Relaxed structures from a DFT study of N on C's site at the Si core of the basal 30° Shockley partial in SiC (P63mc)

They can include metastable forms and reference structures, such as a clean host or a free molecule. Learned potentials proposed many of the starting structures, and made any amorphous part.

The defect in the perfect supercell (C447NSi448, charge -1), relaxed in r2SCAN:
896
Lattice="18.6574 -20.1532 -1.5388 18.6574 20.1532 1.5388 0 0 12.3107" pbc="T T T"
Si 17.769 -17.623 0
C 17.769 -15.729 0
Si 15.991 -15.111 0
Si 21.323 -15.109 0
C 15.991 -13.222 0
C 21.323 -13.22 0
Si 14.214 -12.593 0
Si 19.546 -12.591 0
Si 24.877 -12.593 0
C 14.214 -10.699 0
C 19.546 -10.697 0
C 24.877 -10.698 0
Si 10.659 -10.076 0
Si 15.991 -10.075 0
Si 21.323 -10.074 0
Si 26.654 -10.076 0
C 10.66 -8.188 0
C 15.991 -8.186 0
C 21.323 -8.186 0
C 26.654 -8.187 0
Si 7.101 -7.556 0.001
Si 12.435 -7.556 0
Si 17.768 -7.556 0
Si 23.1 -7.556 0
Si 28.433 -7.557 0
C 7.104 -5.662 0
C 12.437 -5.662 0
C 17.768 -5.661 0
C 23.1 -5.661 0
C 28.431 -5.662 0
Si 5.315 -5.042 0.009
Si 10.657 -5.039 0
Si 15.99 -5.038 0
Si 21.323 -5.038 0
Si 26.656 -5.039 0
Si 31.989 -5.039 -0.002
C 15.991 -3.15 0
C 21.323 -3.15 0
C 26.654 -3.15 0
C 5.332 -3.148 -0.005
C 10.659 -3.15 0
C 31.985 -3.149 0.001
Si 3.554 -2.513 0.005
Si 8.879 -2.52 0.001
Si 14.213 -2.519 0
Si 19.546 -2.519 0
Si 24.879 -2.519 0
Si 30.212 -2.52 0.001
C 3.525 -0.613 0.008
C 8.88 -0.624 0.001
C 14.213 -0.625 0
C 19.546 -0.625 0
C 24.878 -0.625 0
C 30.211 -0.624 0
C 35.56 -0.613 0.019
Si 0.018 0.014 0.029
Si 5.315 0.002 0.006
Si 10.656 -0.002 0
Si 15.99 -0.002 0
Si 21.323 -0.002 0
Si 26.656 -0.001 0
Si 31.99 -0.001 0
C 18.657 -18.25 1.541
Si 20.435 -17.622 1.54
C 15.104 -15.734 1.54
C 20.435 -15.728 1.539
Si 18.657 -15.109 1.54
C 13.326 -13.225 1.539
C 18.657 -13.22 1.539
C 23.988 -13.222 1.539
Si 16.88 -12.592 1.539
Si 22.212 -12.592 1.539
C 11.549 -10.7 1.539
C 16.88 -10.697 1.539
C 22.211 -10.697 1.539
Si 13.325 -10.076 1.539
Si 18.657 -10.074 1.539
Si 23.989 -10.075 1.539
C 7.994 -8.189 1.539
C 13.325 -8.187 1.539
C 18.657 -8.186 1.539
C 23.988 -8.186 1.539
C 29.319 -8.189 1.539
Si 9.768 -7.556 1.539
Si 15.102 -7.556 1.539
Si 20.434 -7.556 1.539
Si 25.767 -7.556 1.539
C 9.77 -5.662 1.539
C 15.102 -5.662 1.539
C 20.434 -5.661 1.539
C 25.765 -5.662 1.539
C 31.096 -5.663 1.539
Si 7.988 -5.039 1.539
Si 13.324 -5.038 1.539
Si 18.657 -5.038 1.539
Si 23.989 -5.038 1.539
Si 29.323 -5.039 1.539
C 23.989 -3.15 1.539
C 7.992 -3.149 1.539
C 13.325 -3.15 1.539
C 18.657 -3.15 1.539
C 29.32 -3.15 1.539
Si 6.207 -2.522 1.539
Si 11.546 -2.52 1.539
Si 16.879 -2.519 1.539
Si 22.212 -2.519 1.539
Si 27.545 -2.52 1.539
Si 32.88 -2.521 1.539
C 6.21 -0.623 1.539
C 11.547 -0.625 1.539
C 16.88 -0.625 1.539
C 22.212 -0.625 1.539
C 27.544 -0.625 1.539
C 32.876 -0.622 1.539
N 0.888 -0.42 1.539
Si 2.63 0.015 1.539
Si 7.988 -0.002 1.539
Si 13.323 -0.001 1.539
Si 18.657 -0.002 1.539
Si 23.99 -0.001 1.539
Si 29.323 -0.001 1.539
Si 34.652 0.008 1.539
C 2.667 1.903 1.539
C 7.993 1.889 1.539
C 13.325 1.887 1.539
C 18.657 1.886 1.539
C 23.989 1.886 1.539
C 29.321 1.888 1.539
C 34.649 1.899 1.539
Si 4.441 2.526 1.539
Si 9.77 2.519 1.539
Si 15.102 2.518 1.539
Si 20.434 2.517 1.539
Si 25.767 2.518 1.539
Si 31.098 2.519 1.539
C 4.443 4.422 1.539
C 9.771 4.414 1.539
C 15.102 4.411 1.539
C 20.434 4.41 1.539
C 25.766 4.412 1.539
C 31.097 4.415 1.539
Si 7.995 5.038 1.539
Si 13.326 5.036 1.538
Si 18.657 5.035 1.539
Si 23.988 5.036 1.539
Si 29.319 5.038 1.539
C 7.996 6.928 1.539
C 13.325 6.923 1.538
C 18.657 6.921 1.539
C 23.989 6.922 1.539
C 29.319 6.927 1.539
Si 11.55 7.557 1.539
Si 16.88 7.555 1.538
Si 22.211 7.554 1.539
Si 27.541 7.558 1.539
C 16.88 9.445 1.539
C 22.212 9.444 1.538
C 11.549 9.451 1.539
C 27.541 9.452 1.539
Si 13.328 10.075 1.539
Si 18.658 10.073 1.538
Si 23.986 10.076 1.539
C 13.326 11.963 1.539
C 18.657 11.954 1.538
C 23.987 11.96 1.538
Si 15.107 12.594 1.54
Si 20.439 12.584 1.531
C 15.101 14.488 1.538
C 20.453 14.452 1.508
C 18.623 17.014 1.478
Si 16.886 17.64 1.534
Si 18.696 15.123 1.604
Si 0.018 0.014 3.049
Si 17.77 -17.627 3.079
C 17.769 -15.732 3.079
Si 15.992 -15.112 3.078
Si 21.323 -15.11 3.078
C 15.992 -13.223 3.078
C 21.323 -13.221 3.078
Si 14.214 -12.594 3.078
Si 19.546 -12.592 3.078
Si 24.877 -12.593 3.078
C 14.214 -10.699 3.078
C 19.546 -10.697 3.078
C 24.877 -10.699 3.078
Si 10.659 -10.076 3.078
Si 15.991 -10.075 3.078
Si 21.323 -10.074 3.078
Si 26.654 -10.076 3.078
C 10.66 -8.188 3.078
C 15.991 -8.186 3.078
C 21.323 -8.186 3.078
C 26.654 -8.187 3.078
Si 7.101 -7.556 3.077
Si 12.435 -7.556 3.078
Si 17.768 -7.556 3.078
Si 23.1 -7.556 3.078
Si 28.433 -7.557 3.078
C 7.104 -5.662 3.078
C 12.437 -5.662 3.078
C 17.768 -5.661 3.078
C 23.1 -5.661 3.078
C 28.431 -5.662 3.078
Si 5.315 -5.042 3.069
Si 10.657 -5.039 3.078
Si 15.99 -5.038 3.078
Si 21.323 -5.038 3.078
Si 26.656 -5.039 3.078
Si 31.989 -5.039 3.079
C 15.991 -3.15 3.078
C 21.323 -3.15 3.078
C 26.654 -3.15 3.078
C 5.332 -3.148 3.082
C 10.659 -3.15 3.078
C 31.985 -3.149 3.077
Si 3.554 -2.513 3.073
Si 8.879 -2.52 3.077
Si 14.213 -2.519 3.078
Si 19.546 -2.519 3.078
Si 24.879 -2.519 3.078
Si 30.212 -2.52 3.077
C 3.525 -0.613 3.069
C 8.88 -0.624 3.077
C 14.213 -0.625 3.078
C 19.546 -0.625 3.078
C 24.878 -0.625 3.078
C 30.211 -0.624 3.078
C 35.56 -0.613 3.059
Si 5.315 0.002 3.072
Si 10.656 -0.002 3.078
Si 15.99 -0.002 3.078
Si 21.323 -0.002 3.078
Si 26.656 -0.001 3.078
Si 31.99 -0.001 3.077
C 5.327 1.893 3.077
C 10.659 1.888 3.078
C 15.991 1.886 3.078
C 21.323 1.886 3.078
C 26.655 1.887 3.078
C 31.986 1.89 3.078
Si 7.104 2.52 3.078
Si 12.436 2.518 3.078
Si 17.768 2.518 3.078
Si 23.1 2.518 3.078
Si 28.432 2.519 3.078
Si 33.762 2.523 3.078
C 7.107 4.416 3.078
C 12.437 4.412 3.078
C 17.768 4.41 3.078
C 23.1 4.411 3.078
C 28.431 4.413 3.078
Si 5.331 5.042 3.078
Si 10.66 5.037 3.078
Si 15.991 5.036 3.078
Si 21.323 5.035 3.078
Si 26.654 5.037 3.078
Si 31.984 5.039 3.078
C 10.661 6.926 3.078
C 15.991 6.922 3.078
C 21.323 6.92 3.078
C 26.654 6.925 3.078
Si 8.885 7.558 3.078
Si 14.214 7.554 3.078
Si 19.546 7.555 3.078
Si 24.876 7.557 3.078
Si 30.206 7.559 3.078
C 14.211 9.445 3.078
C 19.546 9.444 3.078
C 24.876 9.449 3.078
C 8.884 9.453 3.078
Si 10.663 10.076 3.078
Si 15.989 10.068 3.078
Si 21.323 10.073 3.078
Si 26.651 10.077 3.078
C 15.985 11.946 3.078
C 21.323 11.953 3.078
Si 12.441 12.596 3.078
Si 17.762 12.584 3.078
Si 23.095 12.603 3.078
C 17.734 14.453 3.078
C 23.086 14.484 3.078
Si 15.994 15.105 3.078
Si 21.244 15.124 3.078
C 15.998 17.004 3.078
Si 19.546 17.033 3.078
C 21.393 17.014 3.078
C 18.659 -18.26 4.616
Si 20.435 -17.629 4.617
C 15.104 -15.737 4.617
C 20.434 -15.733 4.617
Si 18.657 -15.111 4.617
C 13.327 -13.226 4.617
C 18.657 -13.222 4.617
C 23.988 -13.223 4.617
Si 16.88 -12.593 4.617
Si 22.212 -12.592 4.617
C 11.549 -10.7 4.616
C 16.88 -10.698 4.617
C 22.211 -10.697 4.617
Si 13.325 -10.076 4.617
Si 18.657 -10.075 4.617
Si 23.989 -10.075 4.617
C 7.995 -8.189 4.616
C 13.326 -8.187 4.617
C 18.657 -8.186 4.617
C 23.988 -8.187 4.617
C 29.319 -8.188 4.617
Si 9.769 -7.556 4.616
Si 15.102 -7.556 4.617
Si 20.434 -7.556 4.617
Si 25.766 -7.556 4.617
C 9.771 -5.662 4.617
C 15.102 -5.662 4.617
C 20.434 -5.661 4.616
C 25.765 -5.662 4.617
C 31.095 -5.663 4.617
Si 7.99 -5.039 4.615
Si 13.324 -5.038 4.617
Si 18.657 -5.038 4.617
Si 23.989 -5.038 4.617
Si 29.322 -5.039 4.617
C 23.989 -3.15 4.617
C 7.996 -3.149 4.618
C 13.325 -3.15 4.617
C 18.657 -3.15 4.617
C 29.32 -3.15 4.616
Si 6.215 -2.524 4.615
Si 11.546 -2.52 4.616
Si 16.879 -2.519 4.617
Si 22.212 -2.519 4.616
Si 27.545 -2.52 4.617
Si 32.877 -2.524 4.617
C 0.895 -0.613 4.592
C 6.208 -0.624 4.612
C 11.547 -0.625 4.616
C 16.879 -0.625 4.617
C 22.212 -0.625 4.617
C 27.544 -0.625 4.617
C 32.883 -0.624 4.612
Si 2.664 0.008 4.618
Si 7.987 -0.002 4.614
Si 13.323 -0.001 4.616
Si 18.657 -0.001 4.617
Si 23.99 -0.001 4.617
Si 29.323 -0.001 4.617
Si 34.664 0.001 4.61
C 2.666 1.899 4.618
C 7.993 1.889 4.616
C 13.325 1.887 4.617
C 18.657 1.886 4.617
C 23.989 1.886 4.617
C 29.321 1.888 4.617
C 34.652 1.892 4.615
Si 4.441 2.524 4.617
Si 9.77 2.519 4.616
Si 15.102 2.518 4.617
Si 20.434 2.517 4.617
Si 25.767 2.518 4.617
Si 31.098 2.519 4.617
C 4.443 4.42 4.617
C 9.772 4.414 4.617
C 15.102 4.411 4.617
C 20.434 4.41 4.617
C 25.766 4.412 4.617
C 31.096 4.415 4.617
Si 7.995 5.038 4.617
Si 13.326 5.036 4.617
Si 18.657 5.035 4.617
Si 23.988 5.036 4.617
Si 29.319 5.038 4.617
C 7.996 6.928 4.617
C 13.325 6.923 4.617
C 18.657 6.921 4.617
C 23.989 6.922 4.616
C 29.319 6.926 4.617
Si 11.55 7.557 4.617
Si 16.88 7.555 4.617
Si 22.211 7.554 4.616
Si 27.541 7.558 4.617
C 16.88 9.445 4.617
C 22.212 9.444 4.617
C 11.549 9.451 4.617
C 27.541 9.452 4.617
Si 13.328 10.075 4.616
Si 18.658 10.073 4.617
Si 23.986 10.076 4.617
C 13.326 11.963 4.617
C 18.657 11.954 4.617
C 23.987 11.96 4.617
Si 15.107 12.594 4.615
Si 20.439 12.584 4.624
C 15.101 14.488 4.618
C 20.453 14.452 4.648
Si 18.696 15.123 4.551
Si 16.886 17.64 4.621
C 18.623 17.014 4.677
Si 0.003 0.001 6.147
C 17.776 14.484 6.144
Si 16.009 15.111 6.149
Si 17.771 -17.633 6.155
C 17.77 -15.736 6.155
Si 15.993 -15.114 6.155
Si 21.323 -15.111 6.155
C 15.992 -13.224 6.155
C 21.323 -13.222 6.155
Si 14.215 -12.594 6.155
Si 19.546 -12.592 6.155
Si 24.877 -12.593 6.155
C 14.215 -10.699 6.155
C 19.546 -10.697 6.155
C 24.877 -10.699 6.155
Si 10.66 -10.076 6.155
Si 15.991 -10.075 6.155
Si 21.323 -10.074 6.155
Si 26.655 -10.076 6.155
C 10.661 -8.188 6.155
C 15.991 -8.187 6.155
C 21.323 -8.186 6.155
C 26.654 -8.187 6.155
Si 7.105 -7.557 6.155
Si 12.436 -7.557 6.155
Si 17.768 -7.556 6.155
Si 23.1 -7.556 6.155
Si 28.433 -7.557 6.155
C 7.108 -5.663 6.156
C 12.437 -5.662 6.155
C 17.768 -5.661 6.155
C 23.1 -5.661 6.155
C 28.431 -5.662 6.156
Si 5.328 -5.04 6.154
Si 10.658 -5.039 6.155
Si 15.99 -5.038 6.155
Si 21.323 -5.038 6.155
Si 26.656 -5.039 6.155
Si 31.991 -5.039 6.155
C 21.323 -3.15 6.155
C 5.329 -3.149 6.156
C 10.66 -3.15 6.156
C 15.991 -3.15 6.155
C 26.654 -3.15 6.155
C 31.984 -3.149 6.156
Si 3.549 -2.521 6.153
Si 8.88 -2.52 6.155
Si 14.213 -2.519 6.155
Si 19.546 -2.519 6.155
Si 24.878 -2.519 6.155
Si 30.211 -2.52 6.156
C 3.551 -0.621 6.155
C 8.879 -0.624 6.154
C 14.213 -0.625 6.155
C 19.546 -0.625 6.155
C 24.878 -0.625 6.155
C 30.213 -0.624 6.154
C 35.543 -0.622 6.152
Si 5.326 -0.001 6.155
Si 10.656 -0.001 6.155
Si 15.99 -0.001 6.155
Si 21.323 -0.002 6.155
Si 26.657 -0.001 6.155
Si 31.993 -0.002 6.153
C 5.329 1.891 6.155
C 10.659 1.888 6.155
C 15.991 1.886 6.155
C 21.323 1.886 6.155
C 26.655 1.887 6.155
C 31.987 1.889 6.155
Si 7.105 2.52 6.155
Si 12.436 2.518 6.155
Si 17.768 2.518 6.155
Si 23.1 2.517 6.155
Si 28.433 2.518 6.155
Si 33.764 2.519 6.155
C 7.107 4.416 6.155
C 12.437 4.412 6.156
C 17.768 4.41 6.155
C 23.1 4.411 6.155
C 28.431 4.413 6.155
Si 5.331 5.04 6.155
Si 10.66 5.037 6.155
Si 15.991 5.036 6.156
Si 21.323 5.035 6.155
Si 26.654 5.037 6.155
Si 31.985 5.038 6.155
C 10.661 6.926 6.156
C 15.991 6.923 6.156
C 21.323 6.921 6.156
C 26.654 6.925 6.155
Si 8.885 7.558 6.155
Si 14.215 7.557 6.155
Si 19.545 7.554 6.156
Si 24.876 7.556 6.155
Si 30.207 7.558 6.155
C 14.215 9.45 6.155
C 19.546 9.444 6.156
C 24.877 9.449 6.156
C 8.884 9.453 6.155
Si 10.663 10.077 6.155
Si 15.994 10.076 6.155
Si 21.324 10.068 6.159
Si 26.651 10.077 6.155
C 21.326 11.945 6.161
C 15.992 11.96 6.155
Si 12.441 12.596 6.155
Si 17.772 12.603 6.154
Si 23.096 12.593 6.155
C 23.102 14.488 6.158
Si 21.322 15.105 6.156
C 15.989 17.005 6.155
C 21.321 17.004 6.151
Si 19.54 17.639 6.155
C 18.659 -18.26 7.695
Si 20.435 -17.629 7.693
C 15.104 -15.737 7.694
C 20.434 -15.733 7.694
Si 18.657 -15.111 7.693
C 13.327 -13.226 7.694
C 18.657 -13.222 7.694
C 23.988 -13.223 7.694
Si 16.88 -12.593 7.694
Si 22.212 -12.592 7.694
C 11.549 -10.7 7.694
C 16.88 -10.698 7.694
C 22.211 -10.697 7.694
Si 13.325 -10.076 7.694
Si 18.657 -10.075 7.694
Si 23.989 -10.075 7.694
C 7.996 -8.189 7.694
C 13.326 -8.187 7.694
C 18.657 -8.186 7.694
C 23.988 -8.187 7.694
C 29.32 -8.188 7.694
Si 9.77 -7.557 7.694
Si 15.102 -7.556 7.694
Si 20.434 -7.555 7.694
Si 25.766 -7.556 7.694
C 9.773 -5.662 7.694
C 15.102 -5.662 7.694
C 20.434 -5.661 7.694
C 25.765 -5.662 7.694
C 31.097 -5.662 7.694
Si 7.993 -5.039 7.694
Si 13.324 -5.038 7.694
Si 18.657 -5.038 7.694
Si 23.989 -5.038 7.694
Si 29.323 -5.039 7.694
C 23.988 -3.15 7.694
C 7.994 -3.15 7.694
C 13.325 -3.15 7.694
C 18.657 -3.15 7.694
C 29.319 -3.149 7.694
Si 6.213 -2.521 7.694
Si 11.547 -2.52 7.694
Si 16.879 -2.519 7.694
Si 22.212 -2.519 7.694
Si 27.545 -2.52 7.694
Si 32.878 -2.521 7.694
C 0.889 -0.623 7.694
C 6.216 -0.623 7.694
C 11.546 -0.624 7.694
C 16.879 -0.625 7.694
C 22.212 -0.625 7.694
C 27.546 -0.625 7.694
C 32.878 -0.624 7.694
Si 2.664 -0.001 7.694
Si 7.991 -0.001 7.694
Si 13.323 -0.001 7.694
Si 18.657 -0.002 7.694
Si 23.99 -0.001 7.694
Si 29.325 -0.002 7.694
Si 34.657 -0.002 7.694
C 2.665 1.892 7.694
C 7.994 1.889 7.694
C 13.325 1.887 7.694
C 18.657 1.886 7.694
C 23.989 1.886 7.694
C 29.321 1.888 7.694
C 34.652 1.89 7.694
Si 4.441 2.521 7.694
Si 9.77 2.519 7.694
Si 15.102 2.518 7.694
Si 20.434 2.517 7.694
Si 25.767 2.518 7.694
Si 31.099 2.518 7.694
C 4.442 4.418 7.694
C 9.772 4.414 7.694
C 15.102 4.412 7.694
C 20.434 4.41 7.694
C 25.766 4.412 7.694
C 31.097 4.414 7.694
Si 7.995 5.038 7.694
Si 13.326 5.037 7.694
Si 18.657 5.036 7.694
Si 23.989 5.036 7.694
Si 29.32 5.037 7.694
C 7.996 6.928 7.694
C 13.326 6.925 7.694
C 18.657 6.922 7.694
C 23.989 6.922 7.694
C 29.319 6.926 7.694
Si 11.55 7.558 7.694
Si 16.881 7.557 7.694
Si 22.212 7.553 7.695
Si 27.541 7.557 7.694
C 16.881 9.449 7.694
C 22.214 9.443 7.697
C 11.55 9.452 7.694
C 27.542 9.451 7.694
Si 13.329 10.077 7.694
Si 18.659 10.076 7.694
Si 23.987 10.075 7.695
C 13.328 11.965 7.694
C 18.659 11.96 7.694
C 23.989 11.961 7.695
Si 15.109 12.598 7.693
Si 20.435 12.593 7.693
C 15.107 14.492 7.693
C 20.436 14.488 7.696
Si 18.657 15.111 7.681
C 18.662 17.006 7.697
Si 16.887 17.63 7.689
Si 17.77 -17.627 9.232
C 17.769 -15.732 9.232
Si 15.992 -15.112 9.232
Si 21.323 -15.11 9.232
C 15.992 -13.223 9.233
C 21.323 -13.221 9.232
Si 14.214 -12.594 9.233
Si 19.546 -12.592 9.233
Si 24.877 -12.593 9.233
C 14.214 -10.699 9.233
C 19.546 -10.697 9.233
C 24.877 -10.698 9.233
Si 10.66 -10.076 9.233
Si 15.991 -10.075 9.233
Si 21.323 -10.074 9.233
Si 26.655 -10.076 9.233
C 10.661 -8.188 9.233
C 15.991 -8.186 9.233
C 21.323 -8.186 9.233
C 26.654 -8.187 9.233
Si 7.105 -7.557 9.233
Si 12.436 -7.556 9.233
Si 17.768 -7.556 9.233
Si 23.1 -7.556 9.233
Si 28.433 -7.557 9.233
C 7.108 -5.663 9.232
C 12.437 -5.662 9.233
C 17.768 -5.661 9.233
C 23.1 -5.661 9.233
C 28.431 -5.662 9.233
Si 5.328 -5.04 9.235
Si 10.658 -5.039 9.233
Si 15.99 -5.038 9.233
Si 21.323 -5.038 9.233
Si 26.656 -5.038 9.233
Si 31.991 -5.039 9.234
C 21.323 -3.15 9.233
C 5.329 -3.149 9.233
C 10.66 -3.15 9.233
C 15.991 -3.15 9.233
C 26.654 -3.15 9.233
C 31.984 -3.149 9.232
Si 3.549 -2.521 9.236
Si 8.88 -2.52 9.233
Si 14.213 -2.519 9.233
Si 19.546 -2.519 9.233
Si 24.878 -2.519 9.233
Si 30.211 -2.52 9.233
C 3.551 -0.621 9.234
C 8.879 -0.624 9.234
C 14.213 -0.625 9.233
C 19.546 -0.626 9.233
C 24.878 -0.625 9.233
C 30.213 -0.624 9.234
C 35.543 -0.622 9.237
Si 0.003 0.001 9.242
Si 5.326 -0.001 9.234
Si 10.656 -0.001 9.234
Si 15.99 -0.001 9.233
Si 21.323 -0.002 9.233
Si 26.657 -0.002 9.233
Si 31.993 -0.002 9.235
C 5.329 1.891 9.233
C 10.659 1.888 9.233
C 15.991 1.886 9.233
C 21.323 1.886 9.233
C 26.655 1.887 9.233
C 31.987 1.889 9.233
Si 7.105 2.52 9.233
Si 12.436 2.518 9.233
Si 17.768 2.518 9.233
Si 23.1 2.517 9.233
Si 28.433 2.518 9.233
Si 33.764 2.519 9.233
C 7.107 4.416 9.233
C 12.437 4.413 9.233
C 17.768 4.41 9.233
C 23.1 4.41 9.233
C 28.431 4.413 9.233
Si 5.331 5.04 9.233
Si 10.66 5.038 9.233
Si 15.991 5.037 9.233
Si 21.322 5.035 9.233
Si 26.654 5.037 9.233
Si 31.985 5.038 9.233
C 10.661 6.926 9.233
C 15.991 6.924 9.233
C 21.322 6.92 9.233
C 26.654 6.925 9.233
Si 8.885 7.559 9.233
Si 14.216 7.558 9.233
Si 19.546 7.555 9.233
Si 24.876 7.556 9.233
Si 30.207 7.558 9.233
C 19.547 9.447 9.233
C 24.878 9.449 9.233
C 8.885 9.453 9.233
C 14.216 9.451 9.233
Si 10.663 10.077 9.233
Si 15.994 10.077 9.233
Si 21.323 10.073 9.233
Si 26.652 10.076 9.233
C 15.994 11.963 9.233
C 21.324 11.96 9.233
Si 12.442 12.597 9.233
Si 17.773 12.599 9.233
Si 23.098 12.595 9.233
C 17.773 14.492 9.233
C 23.1 14.49 9.233
Si 15.998 15.113 9.233
Si 21.317 15.113 9.233
C 15.995 17.005 9.233
C 21.324 17.004 9.233
Si 19.545 17.626 9.233
C 18.657 -18.25 10.77
Si 20.435 -17.622 10.771
C 15.104 -15.734 10.771
C 20.435 -15.728 10.771
Si 18.657 -15.109 10.771
C 13.326 -13.225 10.772
C 18.657 -13.22 10.772
C 23.988 -13.222 10.772
Si 16.88 -12.592 10.772
Si 22.212 -12.592 10.771
C 11.549 -10.7 10.772
C 16.88 -10.697 10.772
C 22.211 -10.697 10.772
Si 13.325 -10.076 10.772
Si 18.657 -10.074 10.772
Si 23.989 -10.075 10.772
C 7.995 -8.189 10.772
C 13.326 -8.187 10.772
C 18.657 -8.186 10.772
C 23.988 -8.186 10.772
C 29.319 -8.188 10.772
Si 9.769 -7.556 10.772
Si 15.102 -7.556 10.772
Si 20.434 -7.556 10.772
Si 25.766 -7.556 10.772
C 9.771 -5.662 10.772
C 15.102 -5.662 10.772
C 20.434 -5.661 10.772
C 25.765 -5.662 10.772
C 31.095 -5.663 10.771
Si 7.99 -5.039 10.774
Si 13.324 -5.038 10.772
Si 18.657 -5.038 10.772
Si 23.989 -5.038 10.772
Si 29.322 -5.039 10.772
C 23.989 -3.15 10.772
C 7.996 -3.149 10.771
C 13.325 -3.15 10.772
C 18.657 -3.15 10.772
C 29.32 -3.15 10.772
Si 6.215 -2.524 10.773
Si 11.546 -2.52 10.772
Si 16.879 -2.519 10.772
Si 22.212 -2.519 10.772
Si 27.545 -2.52 10.772
Si 32.877 -2.524 10.772
C 0.895 -0.613 10.797
C 6.208 -0.624 10.776
C 11.547 -0.625 10.772
C 16.879 -0.625 10.772
C 22.212 -0.625 10.772
C 27.544 -0.625 10.772
C 32.883 -0.624 10.776
Si 2.664 0.008 10.771
Si 7.987 -0.002 10.774
Si 13.323 -0.001 10.772
Si 18.657 -0.002 10.772
Si 23.99 -0.001 10.772
Si 29.323 -0.001 10.772
Si 34.664 0.001 10.779
C 2.666 1.899 10.771
C 7.993 1.889 10.772
C 13.325 1.887 10.772
C 18.657 1.886 10.772
C 23.989 1.886 10.772
C 29.321 1.888 10.772
C 34.652 1.892 10.773
Si 4.441 2.524 10.771
Si 9.77 2.519 10.772
Si 15.102 2.518 10.772
Si 20.434 2.517 10.772
Si 25.767 2.518 10.772
Si 31.098 2.519 10.772
C 4.443 4.42 10.772
C 9.771 4.414 10.772
C 15.102 4.412 10.772
C 20.434 4.41 10.772
C 25.766 4.412 10.772
C 31.096 4.415 10.772
Si 7.995 5.038 10.772
Si 13.326 5.037 10.772
Si 18.657 5.036 10.772
Si 23.989 5.036 10.772
Si 29.32 5.038 10.772
C 7.996 6.928 10.772
C 13.326 6.925 10.772
C 18.657 6.922 10.771
C 23.989 6.922 10.772
C 29.319 6.926 10.772
Si 11.55 7.558 10.772
Si 16.881 7.557 10.772
Si 22.212 7.553 10.771
Si 27.541 7.557 10.772
C 16.881 9.449 10.772
C 22.214 9.443 10.769
C 11.55 9.452 10.772
C 27.542 9.452 10.772
Si 13.329 10.077 10.772
Si 18.659 10.076 10.772
Si 23.987 10.075 10.771
C 13.328 11.965 10.772
C 18.659 11.96 10.772
C 23.989 11.961 10.771
Si 15.109 12.598 10.773
Si 20.435 12.593 10.773
C 15.107 14.492 10.773
C 20.436 14.488 10.77
Si 18.657 15.111 10.785
C 18.662 17.006 10.769
Si 16.887 17.631 10.777
C 5.327 1.893 12.311
C 10.659 1.888 12.311
C 15.991 1.886 12.311
C 21.323 1.886 12.311
C 26.655 1.887 12.311
C 31.986 1.89 12.311
Si 7.104 2.52 12.311
Si 12.436 2.518 12.311
Si 17.768 2.518 12.311
Si 23.1 2.517 12.311
Si 28.433 2.519 12.311
Si 33.762 2.523 12.31
C 7.107 4.416 12.311
C 12.437 4.412 12.31
C 17.768 4.41 12.31
C 23.1 4.411 12.311
C 28.431 4.413 12.311
Si 5.331 5.042 12.31
Si 10.66 5.037 12.311
Si 15.991 5.036 12.31
Si 21.323 5.035 12.31
Si 26.654 5.037 12.311
Si 31.984 5.039 12.31
C 10.661 6.926 12.31
C 15.991 6.923 12.31
C 21.323 6.921 12.31
C 26.654 6.925 12.311
Si 8.885 7.558 12.311
Si 14.215 7.557 12.311
Si 19.545 7.554 12.31
Si 24.876 7.556 12.31
Si 30.206 7.559 12.311
C 14.215 9.45 12.311
C 19.546 9.444 12.31
C 24.877 9.449 12.31
C 8.884 9.453 12.31
Si 10.663 10.077 12.311
Si 15.994 10.076 12.311
Si 21.324 10.068 12.307
Si 26.651 10.077 12.311
C 21.326 11.945 12.305
C 15.992 11.96 12.311
Si 12.441 12.596 12.311
Si 17.772 12.603 12.312
Si 23.096 12.593 12.311
C 17.776 14.484 12.322
C 23.102 14.488 12.308
Si 16.009 15.111 12.317
Si 21.322 15.105 12.31
C 15.989 17.005 12.311
C 21.321 17.004 12.315
Si 19.54 17.639 12.311
